Relaxed point defects in Hf2S (P63/mmc)

Each is one defect in a periodic cell, named by the atoms that it adds and removes. Nearby atoms may have rearranged, and its site needn't be the most stable one. Unless it was free, the lattice is the bulk crystal's, which may come from another functional.

One interstitial He atom (HeHf36S18), relaxed in r2SCAN with the lattice free:
55
Lattice="5.0781 8.7956 0 5.0782 -8.7956 0 -0.0001 0 -11.7844" pbc="T T T"
Hf 5.08 -6.841 -10.603
Hf 3.379 -3.9 -10.593
Hf 6.78 -3.9 -10.593
Hf 1.698 -0.988 -10.593
Hf 5.08 -0.977 -10.612
Hf 8.461 -0.988 -10.593
Hf 3.399 1.957 -10.593
Hf 6.76 1.957 -10.593
Hf 5.08 4.887 -10.592
S 1.696 -2.931 -8.831
S 5.08 -2.928 -8.84
S 8.463 -2.93 -8.831
S 3.39 -0.001 -8.84
S 6.77 -0.001 -8.84
S 1.699 2.935 -8.839
S 5.08 2.93 -8.831
S 8.46 2.935 -8.839
S 5.08 8.79 -8.839
Hf 5.08 -6.841 -7.078
Hf 3.389 -3.91 -7.075
Hf 6.77 -3.91 -7.075
Hf 1.694 -0.974 -7.075
Hf 5.08 -0.977 -7.074
Hf 8.465 -0.974 -7.075
Hf 3.385 1.954 -7.075
Hf 6.775 1.954 -7.075
Hf 5.08 4.887 -7.087
Hf 5.079 -4.889 -4.709
Hf 3.386 -1.955 -4.719
Hf 6.773 -1.955 -4.719
Hf 1.692 0.979 -4.709
Hf 5.08 0.978 -4.719
Hf 8.467 0.979 -4.709
Hf 3.409 3.923 -4.734
Hf 6.749 3.923 -4.734
Hf 5.079 6.815 -4.734
S 5.079 -2.926 -2.953
S 3.392 -0.003 -2.953
S 6.767 -0.003 -2.953
S 1.783 2.984 -3.007
S 8.375 2.984 -3.007
S 5.079 8.692 -3.007
S 5.079 2.935 -2.943
S 3.39 5.862 -2.943
S 6.769 5.862 -2.943
He 5.079 -6.841 -2.185
Hf 3.382 -1.957 -1.188
Hf 6.777 -1.957 -1.188
Hf 5.079 0.983 -1.188
Hf 3.387 3.91 -1.164
Hf 6.772 3.91 -1.164
Hf 5.079 6.841 -1.164
Hf 5.08 -4.833 -1.142
Hf 1.74 0.951 -1.142
Hf 8.419 0.951 -1.142
